Relaxed crystal structures

BaSrFe4O8 (P-31m), relaxed in PBE:
{"group": "P-31m", "cell": {"a": 5.43, "c": 8.169}, "sites": [["Ba", "1a", 0, 0, 0], ["Sr", "1b", 0, 0, 0.5], ["Fe", "4h", "1/3", "2/3", 0.2252], ["O", "2c", "1/3", "2/3", 0], ["O", "6k", 0.341, 0, 0.2887]]}

SrTc2O8 (I-4), relaxed in PBE:
{"group": "I-4", "cell": {"a": 5.603, "c": 12.134}, "sites": [["Sr", "2b", 0, 0, 0.5], ["Tc", "2a", 0, 0, 0], ["Tc", "2d", 0, 0.5, 0.75], ["O", "8g", 0.2199, 0.8645, 0.9222], ["O", "8g", 0.7737, 0.6082, 0.8327]]}

LiSr2TcO6 (I4/m), relaxed in PBE:
{"group": "I4/m", "cell": {"a": 5.561, "c": 8.033}, "sites": [["Tc", "2a", 0, 0, 0], ["Li", "2b", 0, 0, 0.5], ["Sr", "4d", 0, 0.5, 0.25], ["O", "4e", 0, 0, 0.2357], ["O", "8h", 0.2792, 0.1917, 0]]}

SrTc2O8 (I4/m), relaxed in PBE:
{"group": "I4/m", "cell": {"a": 6.961, "c": 10.073}, "sites": [["Sr", "2a", 0, 0, 0], ["Tc", "4d", 0, 0.5, 0.25], ["O", "16i", 0.0474, 0.3036, 0.1512]]}

Sr2MoO5 (Cmcm), no spin, relaxed in PBE:
{"group": "Cmcm", "cell": {"a": 10.281, "b": 9.206, "c": 5.698}, "sites": [["Mo", "4c", 0, 0.1782, 0.25], ["Sr", "8g", 0.1712, 0.86, 0.25], ["O", "4a", 0, 0, 0], ["O", "8f", 0, 0.2945, 0.001], ["O", "8g", 0.1852, 0.1387, 0.25]]}

SrRe2O8 (I4/m), relaxed in PBE:
{"group": "I4/m", "cell": {"a": 7.017, "c": 10.109}, "sites": [["Sr", "2a", 0, 0, 0], ["Re", "4d", 0, 0.5, 0.25], ["O", "16i", 0.0428, 0.3022, 0.1506]]}
